Relaxed structures from a DFT study of an N dangling bond (backed by two Si) near the interface of Si3N4 on Si(001)

They can include metastable forms and reference structures, such as a clean host or a free molecule. Learned potentials proposed many of the starting structures, and made any amorphous part.

A reaction's end (H19N72Si163, net moment 1 μB), relaxed in r2SCAN:
254
Lattice="11.5491 0 0 0 11.5491 0 0.5542 0.4135 28.1478" pbc="T T T"
N 6.877 3.535 0.04
Si 6.541 8.974 0.005
N 11.432 4.99 0.114
N 6.604 10.668 0.147
H 0.085 5.98 0.204
N 4.043 3.907 0.475
N 4.169 0.234 0.575
Si 9.749 0.442 0.78
Si 9.938 4.541 0.971
Si 9.703 8.475 0.964
Si 2.486 3.423 1.133
Si 5.648 3.798 1.214
Si 2.56 11.497 1.218
Si 2.812 7.711 1.314
Si 5.657 11.423 1.411
Si 5.208 7.843 1.522
Si 9.973 2.351 2.231
Si 2.13 5.651 2.341
Si 9.77 6.385 2.38
Si 5.883 5.818 2.498
Si 9.637 10.192 2.505
Si 5.999 1.921 2.586
Si 2.168 9.619 2.576
Si 2.269 1.782 2.708
Si 5.716 9.673 2.924
Si 8.04 2.158 3.735
Si 0.189 6.045 3.696
Si 0.21 2.139 3.796
Si 7.872 6.047 3.767
Si 0.105 9.878 3.77
Si 3.969 5.769 3.886
Si 7.817 9.854 3.958
Si 4.147 1.928 4.056
Si 3.841 9.734 4.219
Si 0.184 4.106 5.119
Si 7.929 4.08 5.123
Si 0.169 7.918 5.148
Si 0.166 0.218 5.205
Si 7.893 0.27 5.239
Si 7.854 7.884 5.244
Si 4.047 3.926 5.305
Si 3.956 7.695 5.321
Si 4.006 0.117 5.498
Si 9.829 4.058 6.524
Si 9.809 0.178 6.611
Si 2.066 4.031 6.571
Si 6.021 4.029 6.567
Si 2.024 7.849 6.616
Si 5.933 7.839 6.605
Si 9.809 7.86 6.557
Si 2.015 0.202 6.695
Si 6.011 0.186 6.694
Si 9.811 2.15 7.927
Si 9.812 5.95 7.944
Si 5.975 2.145 7.99
Si 2.039 2.153 7.994
Si 2.056 5.934 7.965
Si 5.967 5.93 7.965
Si 2.069 9.769 7.982
Si 5.973 9.756 7.983
Si 9.807 9.769 7.961
Si 4.008 2.156 9.304
Si 7.908 2.15 9.327
Si 11.711 5.938 9.343
Si 4.009 5.961 9.293
Si 7.887 5.951 9.319
Si 7.885 9.741 9.349
Si 4.02 9.775 9.314
Si 11.686 2.153 9.358
Si 11.716 9.747 9.36
Si 4.016 0.186 10.603
Si 7.89 0.184 10.616
Si 11.717 0.178 10.636
Si 3.997 4.073 10.687
Si 7.878 4.067 10.723
Si 11.716 4.065 10.748
Si 4.014 7.849 10.706
Si 7.871 7.822 10.747
Si 11.729 7.822 10.755
Si 5.947 0.224 11.935
Si 2.104 0.207 11.968
Si 9.8 11.675 11.979
Si 2.111 4.086 12.104
Si 5.912 4.091 12.051
Si 9.796 4.078 12.099
Si 2.12 7.835 12.131
Si 5.917 7.831 12.108
Si 9.796 7.788 12.116
Si 5.879 2.131 13.32
Si 9.809 2.066 13.275
Si 2.073 9.858 13.342
Si 5.974 9.869 13.289
Si 2.146 2.109 13.359
Si 9.797 9.761 13.366
Si 2.141 5.937 13.611
Si 5.881 5.918 13.569
Si 9.802 5.925 13.601
Si 7.851 2.027 14.535
Si 11.732 2.034 14.606
Si 4.045 10.02 14.591
Si 7.861 9.738 14.689
Si 11.709 9.778 14.73
Si 4.023 2.205 14.803
Si 7.81 5.853 14.93
Si 11.762 5.932 14.995
Si 4.027 5.934 15.127
Si 7.855 11.724 15.925
Si 4.12 8.222 15.998
Si 11.639 11.733 16.026
Si 4.015 0.288 16.131
Si 7.872 3.748 16.083
Si 11.724 3.806 16.108
Si 7.775 7.87 16.165
Si 11.846 7.978 16.263
Si 4 3.823 16.586
H 9.619 9.786 17.13
Si 9.684 0.682 17.295
Si 9.803 3.164 17.292
Si 9.748 8.3 17.327
Si 2.36 8.682 17.427
Si 6.034 11.713 17.395
Si 1.992 11.801 17.409
Si 5.909 8.536 17.49
Si 6.179 3.231 17.654
Si 1.817 3.343 17.753
N 6.079 10.146 18.184
N 2.103 10.257 18.259
N 6.29 1.562 18.451
N 1.629 1.668 18.468
N 2.773 7.466 18.599
H 6.385 6.693 18.85
N 5.658 7.401 18.775
N 9.813 4.013 18.873
N 6.654 4.348 18.947
H 6.786 10.111 18.93
N 1.348 4.561 18.959
H 11.612 7.23 18.974
Si 9.934 11.153 19.414
N 4.023 5.13 19.459
Si 4.182 6.864 19.462
N 11.141 9.891 19.452
Si 1.379 7.378 19.632
Si 9.834 8.715 19.632
Si 8.233 4.08 19.676
Si 11.341 4.266 19.767
Si 1.255 10.168 19.812
Si 0.79 1.383 20.044
N 8.755 10.079 20.131
N 10.673 0.889 20.204
Si 6.426 1.693 20.221
Si 5.371 4.311 20.198
Si 2.476 4.929 20.302
H 10.047 1.667 20.384
N 7.835 2.628 20.609
N 1.668 8.78 20.613
N 5.111 2.708 20.692
N 0.51 2.937 20.652
H 4.04 10.352 20.84
N 1.603 11.566 20.776
N 1.778 6.371 20.891
N 9.299 7.759 20.988
N 8.406 5.055 21.089
H 6.123 8.646 21.064
N 4.178 7.192 21.234
N 10.965 5.074 21.276
N 6.001 0.562 21.493
H 6.524 5.801 21.61
Si 2.621 7.801 21.642
Si 8.352 9.213 21.61
N 5.794 5.103 21.672
Si 9.61 6.155 21.69
N 6.627 9.22 21.739
N 3.107 4.361 21.823
N 3.996 10.404 21.86
Si 11.26 3.485 22.047
Si 8.307 3.594 21.996
Si 4.88 1.785 22.145
Si 4.295 5.698 22.233
Si 2.627 11.448 22.241
Si 5.701 10.573 22.292
N 3.174 1.562 22.356
N 9.792 2.78 22.376
H 11.624 8.795 22.546
Si 2.513 3.087 22.841
H 11.009 11.565 22.801
N 11.326 7.969 23.055
N 0.825 3.016 23.217
N 2.453 8.141 23.229
N 8.971 9.531 23.236
N 9.297 6.414 23.42
N 8.002 3.807 23.709
N 2.005 10.813 23.721
N 8.226 0.946 23.847
N 5.448 2.029 23.804
Si 9.836 8.077 23.836
N 10.862 11.548 23.809
Si 9.116 2.408 23.898
N 4.232 5.901 23.93
Si 1.134 7.421 23.948
N 1.387 5.757 24.032
H 4.583 8.073 23.985
N 6.084 10.826 23.996
Si 9.222 11.079 24.172
Si 6.599 0.887 24.436
N 3.075 3.496 24.391
H 0.605 5.248 24.424
Si 8.397 5.326 24.477
Si 2.696 9.289 24.614
Si 2.827 5.182 24.738
N 4.401 8.777 24.683
Si 0.789 11.498 24.744
Si 11.991 2.713 24.842
N 7.046 6.288 24.896
Si 5.498 5.622 25.033
N 10.277 2.51 25.077
Si 4.47 2.77 25.064
Si 5.622 9.746 25.278
N 1.335 8.265 25.413
N 1.277 1.445 25.545
N 10.066 8.368 25.567
N 5.244 4.108 25.803
N 11.96 4.065 25.9
H 2.76 10.106 25.86
N 8.809 10.838 25.856
N 9.125 4.893 26.014
N 11.846 10.665 26.123
N 6.613 1.037 26.188
Si 10.318 3.73 26.241
N 3.938 1.661 26.29
N 7.024 8.823 26.284
Si 11.638 8.976 26.27
Si 8.822 9.222 26.355
N 2.823 5.315 26.488
Si 6.779 7.062 26.452
N 5.213 6.486 26.601
N 4.933 10.507 26.623
H 3.986 10.144 26.745
Si 2.317 1.67 26.917
Si 8.03 0.402 27.021
Si 5.085 0.607 26.992
Si 4.448 5.035 27.073
Si 1.435 4.545 27.151
H 10.254 3.28 27.636
Si 8.595 5.089 27.678
N 7.8 6.583 27.711
Si 12.007 11.034 27.79
N 9.069 1.334 27.905
N 2.078 3.146 27.927
H 2.969 8.306 28.039
N 11.597 9.23 28.046
N 2.039 11.853 27.994
H 7.758 2.978 28.113
H 8.398 7.323 28.07
N 8.837 9.013 28.075

A reaction's end (H19N72Si163, net moment 1 μB), relaxed in r2SCAN:
254
Lattice="11.5491 0 0 0 11.5491 0 0.5542 0.4135 28.1478" pbc="T T T"
N 6.891 3.581 0.034
N 11.441 4.992 0.126
N 6.594 10.65 0.116
H 0.16 5.955 0.297
N 4.05 3.924 0.476
N 4.194 0.221 0.571
Si 9.755 0.405 0.803
Si 9.786 8.436 0.915
Si 9.944 4.558 0.982
Si 2.501 3.429 1.148
Si 5.662 3.833 1.211
Si 2.583 11.494 1.231
Si 2.753 7.691 1.353
Si 5.129 7.895 1.429
Si 5.71 11.448 1.411
Si 9.979 2.339 2.247
Si 2.124 5.633 2.373
Si 5.883 5.88 2.432
Si 9.813 6.386 2.42
Si 9.675 10.126 2.523
Si 6.018 1.949 2.577
Si 2.168 9.621 2.588
Si 2.291 1.778 2.71
Si 5.733 9.665 2.869
Si 8.05 2.16 3.742
Si 0.202 6.02 3.738
Si 7.869 6.067 3.741
Si 0.227 2.131 3.8
Si 0.126 9.874 3.799
Si 3.994 5.787 3.869
Si 7.823 9.831 3.935
Si 4.17 1.933 4.055
Si 3.877 9.733 4.196
Si 0.196 4.087 5.143
Si 7.931 4.094 5.111
Si 0.176 0.218 5.22
Si 7.901 0.255 5.223
Si 0.188 7.911 5.167
Si 7.861 7.88 5.245
Si 4.072 3.939 5.29
Si 3.969 7.704 5.312
Si 4.025 0.114 5.484
Si 9.827 4.058 6.522
Si 9.811 0.174 6.608
Si 2.091 4.028 6.569
Si 6.032 4.03 6.566
Si 2.046 7.845 6.622
Si 5.94 7.835 6.604
Si 9.817 7.856 6.558
Si 2.038 0.198 6.693
Si 6.024 0.178 6.687
Si 9.808 2.148 7.923
Si 9.819 5.947 7.945
Si 2.057 2.15 7.99
Si 5.988 2.141 7.982
Si 2.07 5.929 7.966
Si 5.976 5.928 7.966
Si 2.081 9.766 7.983
Si 5.981 9.752 7.981
Si 9.812 9.765 7.96
Si 7.912 2.147 9.328
Si 4.021 2.151 9.303
Si 11.694 2.15 9.345
Si 7.894 5.947 9.321
Si 11.722 5.933 9.34
Si 4.019 5.955 9.295
Si 7.89 9.737 9.349
Si 4.03 9.772 9.315
Si 11.725 9.745 9.355
Si 4.023 0.183 10.604
Si 7.894 0.18 10.613
Si 11.72 0.177 10.628
Si 4.005 4.067 10.687
Si 7.883 4.064 10.723
Si 11.721 4.06 10.743
Si 4.02 7.845 10.707
Si 7.877 7.817 10.748
Si 11.733 7.818 10.751
Si 5.953 0.221 11.933
Si 2.107 0.204 11.963
Si 9.804 11.671 11.973
Si 2.114 4.079 12.101
Si 5.917 4.085 12.052
Si 9.802 4.071 12.096
Si 2.123 7.831 12.128
Si 5.921 7.827 12.109
Si 9.802 7.783 12.113
Si 5.883 2.126 13.321
Si 9.809 2.059 13.272
Si 2.074 9.855 13.337
Si 5.976 9.868 13.287
Si 2.146 2.103 13.359
Si 9.799 9.758 13.361
Si 2.142 5.931 13.608
Si 5.883 5.913 13.568
Si 9.805 5.918 13.598
Si 7.856 2.022 14.535
Si 11.729 2.024 14.603
Si 4.045 10.02 14.583
Si 7.863 9.737 14.684
Si 11.708 9.778 14.724
Si 4.025 2.194 14.8
Si 7.813 5.848 14.926
Si 11.764 5.925 14.995
Si 4.026 5.927 15.124
Si 7.852 11.72 15.925
Si 4.117 8.221 15.987
Si 11.639 11.726 16.029
Si 4.011 0.281 16.134
Si 7.873 3.745 16.082
Si 11.72 3.792 16.107
Si 7.769 7.867 16.156
Si 11.837 7.977 16.256
Si 3.997 3.809 16.582
H 9.61 9.787 17.134
Si 9.68 0.678 17.295
Si 9.799 3.155 17.294
Si 9.738 8.299 17.32
Si 2.354 8.679 17.412
Si 6.03 11.704 17.39
Si 1.988 11.788 17.411
Si 5.904 8.532 17.479
Si 6.177 3.226 17.646
Si 1.809 3.313 17.745
N 6.075 10.138 18.185
N 2.102 10.247 18.268
N 6.286 1.557 18.448
N 1.625 1.643 18.488
N 2.768 7.436 18.564
H 6.388 6.688 18.841
N 5.652 7.384 18.757
N 9.81 3.998 18.882
N 6.656 4.341 18.948
H 11.587 7.18 18.919
H 6.799 10.102 18.914
N 1.34 4.528 18.953
N 4.019 5.104 19.448
Si 4.177 6.837 19.428
Si 9.92 11.153 19.415
N 11.123 9.886 19.452
Si 1.356 7.333 19.564
Si 9.811 8.711 19.626
Si 8.231 4.07 19.682
Si 11.335 4.249 19.773
Si 1.236 10.148 19.805
Si 0.78 1.367 20.059
N 8.739 10.077 20.132
N 10.665 0.875 20.226
Si 6.417 1.692 20.21
Si 5.374 4.305 20.191
Si 2.473 4.892 20.282
H 10.043 1.655 20.41
N 7.826 2.62 20.617
N 1.634 8.735 20.566
N 5.1 2.706 20.686
N 0.51 2.925 20.669
N 1.752 6.333 20.838
N 1.584 11.536 20.811
H 3.991 10.283 20.854
N 9.28 7.755 20.988
N 8.399 5.044 21.099
H 6.11 8.646 21.07
N 4.161 7.171 21.204
N 10.956 5.065 21.283
N 5.986 0.564 21.481
H 6.524 5.785 21.622
Si 2.584 7.734 21.556
Si 8.341 9.211 21.612
N 5.784 5.096 21.673
Si 9.599 6.152 21.699
N 6.612 9.222 21.744
N 3.092 4.362 21.828
N 3.98 10.396 21.869
Si 8.305 3.582 22.004
Si 4.88 1.795 22.143
Si 11.253 3.482 22.058
Si 4.287 5.693 22.227
Si 2.639 11.46 22.241
Si 5.689 10.585 22.271
N 3.169 1.564 22.369
N 9.79 2.765 22.385
H 11.576 8.756 22.503
H 10.992 11.565 22.813
Si 2.501 3.092 22.852
N 11.283 7.946 23.038
N 2.402 8.078 23.14
N 0.816 3.024 23.234
N 8.952 9.527 23.239
N 9.279 6.41 23.429
N 8.002 3.793 23.718
N 8.232 0.927 23.849
N 5.453 2.048 23.792
N 2.064 10.821 23.798
N 10.867 11.514 23.823
Si 9.113 2.395 23.907
N 4.217 5.923 23.928
Si 1.086 7.406 23.923
Si 9.807 8.079 23.858
N 6.029 10.861 23.98
N 1.353 5.761 24.085
H 4.455 7.987 24.138
Si 9.21 11.05 24.202
Si 6.605 0.91 24.439
N 3.074 3.503 24.398
Si 2.64 9.238 24.38
H 0.591 5.252 24.52
Si 8.393 5.315 24.487
N 4.306 8.846 24.659
Si 2.821 5.187 24.753
Si 0.773 11.521 24.774
Si 11.979 2.724 24.86
N 7.035 6.264 24.901
Si 5.488 5.611 25.034
N 10.268 2.508 25.093
Si 4.47 2.76 25.064
Si 5.603 9.75 25.216
N 1.36 8.387 25.323
N 1.287 1.46 25.543
N 10.074 8.403 25.568
N 5.22 4.105 25.811
N 11.945 4.061 25.928
N 8.78 10.81 25.875
N 9.127 4.91 26.025
N 6.636 1.098 26.179
N 6.974 8.797 26.216
H 2.525 10.187 26.235
N 11.858 10.697 26.153
N 3.944 1.594 26.253
Si 10.297 3.727 26.265
Si 11.641 9.009 26.27
H 3.261 10.098 26.364
N 2.81 5.335 26.493
Si 6.771 7.049 26.457
Si 8.814 9.208 26.479
N 5.189 6.497 26.578
N 5.111 10.444 26.688
Si 2.332 1.67 26.927
Si 5.124 0.602 26.996
Si 8.035 11.942 27.029
Si 4.435 5.048 27.08
Si 1.436 4.546 27.166
H 10.224 3.274 27.658
Si 8.602 5.157 27.693
N 7.786 6.634 27.723
Si 6.279 9.655 27.741
Si 12.039 11.027 27.834
N 9.079 1.306 27.933
N 2.114 3.15 27.915
N 2.044 11.88 28.017
H 7.76 3.024 28.087
H 8.294 7.471 28.109
H 2.896 8.267 28.081
N 8.972 8.923 28.107
N 11.731 9.22 28.052

A reaction's end (H19N72Si163, net moment 1 μB), relaxed in r2SCAN:
254
Lattice="11.5491 0 0 0 11.5491 0 0.5542 0.4135 28.1478" pbc="T T T"
N 6.85 3.538 0.036
N 11.402 5.021 0.103
Si 6.619 8.953 0.087
N 6.573 10.644 0.127
H 0.107 5.985 0.286
N 4.023 3.928 0.479
N 4.166 0.23 0.573
H 4.352 9.003 0.651
Si 9.724 0.455 0.802
Si 9.922 4.548 0.987
Si 9.748 8.467 0.976
Si 2.472 3.423 1.154
Si 5.629 3.8 1.223
Si 2.561 11.495 1.234
Si 2.696 7.626 1.401
Si 5.656 11.424 1.411
Si 5.151 7.921 1.512
Si 9.968 2.362 2.228
Si 2.062 5.574 2.395
Si 9.757 6.382 2.381
Si 5.839 5.805 2.506
Si 9.638 10.201 2.492
Si 5.992 1.921 2.584
Si 2.15 9.617 2.581
Si 2.267 1.771 2.716
Si 5.726 9.704 2.938
Si 8.033 2.159 3.733
Si 0.14 6.025 3.742
Si 0.199 2.133 3.8
Si 7.844 6.056 3.761
Si 0.097 9.876 3.785
Si 3.934 5.759 3.896
Si 7.83 9.84 3.964
Si 4.145 1.922 4.062
Si 3.838 9.727 4.217
Si 0.162 4.083 5.141
Si 7.912 4.079 5.117
Si 0.158 0.214 5.211
Si 7.889 0.265 5.234
Si 0.158 7.915 5.156
Si 7.844 7.878 5.249
Si 4.041 3.917 5.311
Si 3.939 7.693 5.319
Si 3.997 0.112 5.499
Si 9.805 4.048 6.535
Si 9.8 0.173 6.615
Si 2.055 4.024 6.576
Si 6.011 4.024 6.571
Si 2.015 7.842 6.622
Si 5.92 7.83 6.604
Si 9.799 7.85 6.565
Si 2.008 0.197 6.7
Si 6.005 0.176 6.691
Si 9.796 2.142 7.933
Si 9.804 5.941 7.949
Si 2.032 2.147 7.999
Si 5.969 2.138 7.989
Si 2.048 5.927 7.969
Si 5.96 5.925 7.968
Si 5.963 9.747 7.982
Si 2.059 9.761 7.985
Si 9.795 9.76 7.963
Si 4.001 2.149 9.306
Si 7.897 2.142 9.332
Si 7.878 5.943 9.323
Si 11.705 5.928 9.347
Si 4.002 5.952 9.296
Si 4.012 9.769 9.315
Si 11.677 2.147 9.359
Si 7.874 9.732 9.351
Si 11.708 9.74 9.361
Si 4.01 0.18 10.605
Si 7.882 0.175 10.616
Si 11.708 0.171 10.635
Si 3.992 4.066 10.691
Si 7.872 4.062 10.726
Si 4.008 7.842 10.709
Si 11.709 4.057 10.753
Si 7.864 7.814 10.751
Si 11.72 7.813 10.757
Si 5.942 0.218 11.934
Si 2.097 0.201 11.966
Si 9.791 11.667 11.977
Si 2.105 4.077 12.108
Si 5.907 4.082 12.055
Si 9.791 4.069 12.102
Si 2.113 7.828 12.131
Si 5.911 7.825 12.112
Si 9.79 7.78 12.118
Si 5.877 2.123 13.323
Si 9.802 2.056 13.276
Si 2.069 9.853 13.341
Si 5.971 9.867 13.289
Si 2.141 2.099 13.362
Si 9.791 9.755 13.365
Si 2.136 5.929 13.612
Si 5.876 5.91 13.571
Si 9.798 5.915 13.604
Si 7.85 2.018 14.538
Si 11.724 2.021 14.603
Si 4.041 10.02 14.584
Si 7.858 9.737 14.688
Si 11.704 9.777 14.725
Si 4.022 2.191 14.801
Si 7.807 5.845 14.931
Si 11.759 5.924 14.998
Si 4.022 5.925 15.126
Si 7.849 11.718 15.933
Si 4.12 8.22 15.986
Si 11.64 11.724 16.032
Si 4.013 0.279 16.137
Si 7.87 3.741 16.085
Si 11.72 3.79 16.106
Si 7.77 7.865 16.158
Si 11.839 7.977 16.258
Si 3.998 3.805 16.582
H 9.612 9.788 17.141
Si 9.682 0.679 17.296
Si 9.8 3.154 17.291
Si 9.74 8.299 17.319
Si 2.359 8.681 17.41
Si 6.03 11.702 17.399
Si 1.992 11.788 17.41
Si 5.908 8.531 17.477
Si 6.177 3.22 17.652
Si 1.813 3.311 17.741
N 6.074 10.134 18.193
N 2.112 10.248 18.271
N 1.631 1.642 18.491
N 6.286 1.552 18.463
N 2.774 7.437 18.563
H 6.387 6.667 18.813
N 5.662 7.378 18.753
N 9.815 4.001 18.879
N 1.347 4.53 18.948
H 11.588 7.183 18.918
H 6.808 10.097 18.912
N 6.659 4.339 18.951
N 4.028 5.103 19.445
Si 4.186 6.836 19.42
Si 9.931 11.157 19.413
N 11.135 9.892 19.453
Si 1.36 7.335 19.557
Si 9.826 8.715 19.624
Si 8.236 4.071 19.677
Si 11.341 4.252 19.765
Si 1.248 10.151 19.805
Si 0.788 1.369 20.06
N 8.751 10.078 20.131
N 10.675 0.872 20.238
Si 6.428 1.688 20.223
Si 5.381 4.305 20.196
Si 2.482 4.896 20.274
H 10.054 1.654 20.416
N 7.836 2.622 20.619
N 1.639 8.736 20.565
N 5.116 2.708 20.705
N 0.514 2.929 20.663
N 1.756 6.335 20.832
N 1.598 11.538 20.819
H 4.015 10.258 20.879
N 9.305 7.761 20.995
H 6.137 8.665 21.044
N 8.403 5.052 21.092
N 4.168 7.176 21.195
N 10.963 5.071 21.275
N 6.004 0.564 21.51
Si 2.591 7.729 21.542
H 6.53 5.796 21.613
Si 8.358 9.216 21.609
N 5.794 5.105 21.675
Si 9.606 6.152 21.69
N 6.631 9.218 21.744
N 3.104 4.377 21.823
N 4.001 10.399 21.891
Si 8.309 3.592 22
Si 11.26 3.491 22.051
Si 4.897 1.798 22.161
Si 4.299 5.707 22.225
Si 2.665 11.475 22.239
Si 5.714 10.574 22.298
N 3.182 1.578 22.369
N 9.795 2.782 22.387
H 11.608 8.764 22.491
Si 2.517 3.11 22.843
H 11.038 11.571 22.802
N 11.322 7.972 23.057
N 2.428 8.081 23.128
N 0.832 3.043 23.222
N 8.978 9.54 23.236
N 9.298 6.418 23.426
N 8.001 3.812 23.714
N 5.452 2.037 23.821
Si 9.832 8.085 23.836
N 2.111 10.839 23.815
N 10.904 11.524 23.812
N 8.235 0.947 23.857
Si 9.116 2.417 23.908
N 4.231 5.949 23.931
Si 1.119 7.434 23.943
N 6.073 10.824 24.005
N 1.369 5.79 24.098
H 4.459 7.925 24.241
Si 9.24 11.083 24.179
Si 2.689 9.249 24.329
Si 6.601 0.885 24.446
N 3.092 3.531 24.382
H 0.605 5.276 24.527
Si 8.398 5.329 24.489
N 4.324 8.822 24.699
Si 11.993 2.744 24.845
Si 2.835 5.204 24.756
Si 0.809 11.538 24.778
N 7.053 6.305 24.906
Si 5.505 5.647 25.038
N 10.286 2.511 25.078
Si 4.478 2.802 25.074
N 1.424 8.434 25.338
Si 5.578 9.774 25.292
N 1.303 1.484 25.536
N 10.113 8.396 25.559
N 5.246 4.143 25.805
N 11.954 4.086 25.905
N 8.819 10.839 25.854
N 9.118 4.881 26.023
N 6.592 1.017 26.191
N 11.892 10.714 26.152
N 3.935 1.743 26.322
Si 10.314 3.722 26.258
N 6.999 8.844 26.301
Si 11.68 9.035 26.27
Si 8.834 9.228 26.355
N 2.818 5.336 26.498
Si 6.78 7.083 26.468
N 4.744 10.603 26.494
N 5.203 6.52 26.595
Si 2.316 1.713 26.94
Si 5.049 0.644 26.999
H 4.044 10.057 26.979
Si 8.016 11.94 27.033
Si 4.443 5.062 27.086
Si 1.419 4.572 27.167
H 10.279 3.256 27.642
Si 8.585 5.081 27.692
N 7.807 6.588 27.71
Si 12.014 11.072 27.83
N 9.055 1.33 27.897
N 2.051 3.171 27.943
N 11.639 9.243 28.04
N 2.054 11.875 27.991
H 7.737 2.982 28.122
H 8.411 7.313 28.086
H 2.93 8.212 28.103
N 8.89 9.012 28.063
